Relaxed structures: amorphous SiO2/HfO2 with an oxide layer of 75% C and 25% Ge

Each slab has the added oxide between SiO2 below and HfO2 above. Learned potentials melted, quenched and relaxed it. DFT then relaxed only its middle, for up to 12 steps.

A slab (C6Ge2Hf24O112Si24), relaxed in r2SCAN:
168
Lattice="10.5 0 0 0 10.5 0 0 0 30" pbc="T T F"
O 7.371 4.934 5.323
O 4.651 5.591 5.295
O 2.756 3.813 5.531
O 6.246 7.569 5.509
O 1.428 1.684 5.57
O 9.384 2.866 5.564
O 9.777 0.232 5.834
Si 6.162 5.963 5.812
O 4.251 1.66 5.997
Si 10.389 1.69 6.138
Si 3.29 5.213 6.113
O 2.093 6.323 6.125
O 6.211 10.37 6.135
Si 2.782 2.344 6.219
O 6.855 2.518 6.174
Si 8.045 3.649 6.151
O 8.3 8.687 6.283
O 0.492 8.458 6.473
Si 6.706 8.83 6.455
Si 5.757 1.38 6.61
Si 9.676 9.382 6.718
Si 1.117 7.121 7.164
O 6.214 5.723 7.417
O 8.59 4.231 7.591
O 3.717 4.89 7.643
O 10.267 6.33 7.65
O 10.495 1.789 7.77
O 2.528 2.356 7.837
O 6.161 8.542 7.952
O 5.701 1.542 8.223
O 9.468 9.701 8.289
Si 9.78 4.975 8.416
Si 5.046 5.304 8.449
O 2.06 7.514 8.435
O 0.676 4.146 8.455
Si 1.121 2.605 8.611
O 4.134 9.46 9.114
O 1.549 10.103 9.084
O 4.661 6.686 9.201
Si 5.199 8.222 9.208
O 5.695 4.066 9.257
Si 10.498 9.746 9.512
Si 5.499 2.486 9.585
O 9.325 5.286 9.945
Si 1.551 7.428 10.003
Si 2.839 9.741 10.025
O 1.347 2.248 10.136
O 3.988 2.48 10.134
O 0.124 8.22 10.084
O 10.097 0.315 10.622
O 1.267 5.997 10.679
O 5.766 8.255 10.718
O 2.596 8.338 10.827
O 6.415 2.062 10.874
O 8.26 8.871 10.909
Si 2.725 1.998 10.957
O 2.939 0.401 11.139
Si 10.296 5.521 11.237
Si 6.813 8.912 11.711
O 0.004 4.113 11.999
Si 9.803 0.442 12.198
O 9.684 6.714 12.181
Si 8.985 8.177 12.241
O 6.208 10.323 12.2
Si 6.805 1.336 12.293
O 2.431 2.864 12.29
O 5.009 4.636 12.344
O 8.397 1.177 12.361
Si 0.888 3.029 12.836
O 9.879 9.422 12.844
O 0.352 1.48 12.862
O 7.485 8.067 12.971
C 4.602 4.274 13.368
O 3.791 0.588 13.653
O 6.38 2.07 13.69
C 3.115 10.145 13.723
O 2.443 9.204 13.804
O 0.908 3.562 14.338
O 4.196 3.941 14.405
O 8.354 5.195 14.674
O 3.991 7.167 15.075
Ge 6.693 1.77 15.436
C 9.191 5.408 15.434
C 4.883 6.59 15.534
O 8.227 0.983 15.661
O 0.381 9.149 15.934
O 5.397 0.686 15.975
O 2.464 1.17 15.996
O 5.789 6.012 15.965
Hf 1.371 2.804 16.062
O 10.049 5.62 16.191
O 6.588 3.123 16.544
C 0.794 8.462 16.785
Ge 3.911 0.794 16.86
O 2.626 3.966 16.851
Hf 9.372 0.309 17.193
O 3.647 9.507 17.217
O 10.28 2.669 17.253
O 1.213 7.759 17.598
O 8.775 9.028 17.721
C 4.447 8.946 18.098
O 0.598 0.231 18.225
O 7.627 5.664 18.172
O 4.507 7.708 18.224
O 4.018 1.781 18.336
Hf 6.536 4.056 18.287
O 4.742 5.009 18.577
O 8.245 0.732 18.748
Hf 3.001 3.948 18.767
O 1.265 5.133 18.782
O 5.173 9.74 18.801
Hf 10.345 3.595 19.101
O 8.287 3.53 19.26
O 1.687 2.602 19.436
Hf 8.36 9.149 19.631
O 6.041 2.472 19.834
O 9.74 7.534 19.892
Hf 8.129 6.093 20.035
O 6.988 7.74 20.028
Hf 1.049 0.75 20.056
Hf 4.849 0.818 20.063
Hf 4.61 6.446 20.089
Hf 1.07 6.601 20.155
O 2.841 7.453 20.209
Hf 7.954 1.819 20.35
O 9.996 2.157 20.435
O 2.969 0.121 20.553
O 3.168 4.964 20.603
O 9.993 5.074 20.608
O 6.383 5.174 20.62
O 6.675 0.008 20.656
O 9.902 10.1 20.67
O 1.224 1.027 22.262
O 4.718 1.025 22.256
O 8.227 1.028 22.254
O 1.224 6.275 22.258
O 4.722 6.276 22.258
O 8.225 6.279 22.256
O 4.719 3.755 22.447
O 8.221 3.757 22.449
O 1.225 9.002 22.45
O 1.222 3.753 22.452
O 4.721 9.004 22.454
O 8.224 9.008 22.45
Hf 2.971 4.874 22.743
Hf 6.471 4.873 22.741
Hf 9.971 4.873 22.742
Hf 2.972 10.123 22.747
Hf 6.472 10.122 22.741
Hf 9.975 10.124 22.743
Hf 1.222 2.289 23.844
Hf 4.72 2.288 23.837
Hf 8.222 2.287 23.837
Hf 1.222 7.538 23.841
Hf 4.722 7.537 23.842
Hf 8.223 7.54 23.838
O 2.973 1 24.216
O 6.473 0.998 24.207
O 9.972 0.999 24.213
O 2.972 6.248 24.213
O 6.473 6.249 24.21
O 9.973 6.25 24.21
O 2.972 3.441 24.269
O 6.469 3.438 24.263
O 9.97 3.44 24.267
O 2.971 8.69 24.274
O 6.472 8.69 24.267
O 9.973 8.691 24.268

A slab (C6Ge2Hf24O112Si24), relaxed in r2SCAN:
168
Lattice="10.5 0 0 0 10.5 0 0 0 30" pbc="T T F"
O 0.847 8.879 5.096
O 0.932 1.259 5.312
O 0.265 6.257 5.423
O 2.784 7.264 5.439
Si 1.23 7.497 5.867
Si 0.783 10.255 5.947
O 1.045 3.868 6.017
O 5.348 8.243 6.049
O 8.918 4.305 6.085
O 4.71 5.647 6.176
Si 10.377 4.962 6.33
Si 4.135 7.156 6.295
Si 1.398 2.364 6.441
O 9.794 10.191 6.544
O 8.168 1.87 6.667
O 2.973 2.084 6.742
O 4.761 0.127 6.833
O 6.418 3.913 6.863
Si 7.937 3.423 7.04
O 7.31 9.97 7.048
O 2.071 10.156 6.966
Si 5.804 9.42 7.117
Si 8.584 0.428 7.291
Si 3.33 0.616 7.372
Si 5.347 4.935 7.492
O 1.03 7.616 7.496
O 0.608 2.029 7.822
O 10.328 5.417 7.892
O 3.703 7.353 7.854
O 4.253 4.157 8.401
O 5.888 6.121 8.514
O 8.192 3.64 8.614
O 5.713 8.797 8.62
Si 0.256 6.779 8.661
O 9.165 0.664 8.812
Si 4.938 7.411 8.911
O 3.46 0.611 8.979
O 9.553 7.766 9.194
O 2.081 3.682 9.312
Si 1.04 2.467 9.407
Si 3.584 3.904 9.818
O 0.96 6.261 10.044
O 10.32 3.187 10.135
Si 8.741 3.441 10.097
Si 8.28 0.567 10.223
O 4.166 7.568 10.316
O 6.704 0.146 10.383
Si 3.401 1.147 10.479
O 1.745 1.409 10.499
O 4.14 2.583 10.56
Si 9.083 8.273 10.675
O 8.223 2.075 10.8
O 8.3 4.771 10.898
O 3.814 5.069 10.883
O 7.543 7.717 10.861
O 9.081 9.872 10.96
O 4.294 0.232 11.519
Si 3.788 6.538 11.511
Si 0.692 6.478 11.657
O 10.227 7.785 11.729
Si 5.928 0.07 11.83
O 2.272 6.711 12.18
Si 6.626 7.516 12.219
O 5.156 6.747 12.411
Si 8.536 5.118 12.478
O 10.211 5.389 12.479
O 6.23 9.101 12.551
O 6.537 1.283 12.751
O 2.116 3.479 12.839
O 7.665 6.439 12.96
C 1.175 2.878 13.145
O 7.914 3.776 13.194
O 0.247 2.266 13.456
Si 7.072 2.474 13.759
O 2.003 9.348 14.08
C 2.982 8.918 14.546
O 5.743 2.883 14.674
O 7.935 1.89 15.045
O 3.972 8.497 15.006
O 5.945 5.728 15.102
C 4.832 5.607 15.34
O 7.649 8.805 15.416
O 2.495 1.561 15.508
O 3.69 5.503 15.585
C 1.627 1.153 16.14
Ge 6.581 2.278 16.159
C 6.912 8.329 16.155
O 9.25 5.881 16.348
O 0.747 0.713 16.771
O 6.136 7.824 16.877
O 6.147 0.849 17.025
O 1.704 4.285 17.174
O 1.86 7.365 17.193
O 6.62 3.581 17.3
Ge 2.454 5.79 17.502
C 9.342 5.873 17.539
O 9.405 4.806 18.345
O 9.366 6.964 18.346
O 4.001 5.666 18.519
O 2.042 2.171 18.801
O 1.99 9.549 18.802
O 9.959 2.234 18.89
O 6.858 5.97 18.889
O 4.67 9.33 18.862
O 7.196 9.316 18.866
O 9.982 9.503 18.889
Hf 5.877 0.473 18.958
O 4.893 2.347 18.999
Hf 0.791 3.822 18.97
Hf 5.829 4.21 18.997
Hf 0.804 7.884 18.964
O 1.409 5.842 19.169
Hf 0.777 0.613 19.274
Hf 6.032 7.738 19.264
O 7.469 0.867 20.173
O 7.399 3.932 20.223
Hf 8.616 5.896 20.203
Hf 8.618 9.38 20.333
Hf 3.388 2.309 20.372
Hf 8.696 2.421 20.429
Hf 3.317 9.402 20.378
Hf 3.098 5.816 20.482
O 2.19 7.697 20.528
O 2.162 3.977 20.555
O 7.476 7.623 20.672
O 9.982 7.573 20.742
O 2.176 0.618 20.771
O 4.726 0.557 20.814
O 9.947 4.195 20.788
O 4.664 4.262 20.779
O 4.697 7.507 20.78
O 9.949 0.602 20.889
O 3.567 2.373 22.48
O 8.814 2.371 22.477
O 3.562 5.864 22.482
O 8.811 5.864 22.484
O 3.565 9.364 22.483
O 8.814 9.361 22.482
O 0.84 2.367 22.677
O 6.091 2.366 22.672
O 0.837 5.866 22.685
O 6.088 5.865 22.679
O 0.84 9.364 22.68
O 6.089 9.365 22.677
Hf 4.978 0.616 22.966
Hf 10.228 0.616 22.964
Hf 4.974 4.115 22.965
Hf 10.224 4.115 22.969
Hf 4.974 7.613 22.966
Hf 10.225 7.615 22.972
Hf 2.312 2.366 24.064
Hf 7.562 2.366 24.061
Hf 2.311 5.864 24.069
Hf 7.56 5.864 24.067
Hf 2.311 9.364 24.067
Hf 7.56 9.364 24.065
O 3.605 0.618 24.436
O 8.853 0.618 24.431
O 3.603 4.115 24.439
O 8.853 4.114 24.441
O 3.602 7.614 24.437
O 8.852 7.615 24.442
O 1.165 0.616 24.49
O 6.414 0.617 24.49
O 1.162 4.114 24.496
O 6.412 4.114 24.49
O 1.162 7.617 24.5
O 6.412 7.616 24.493
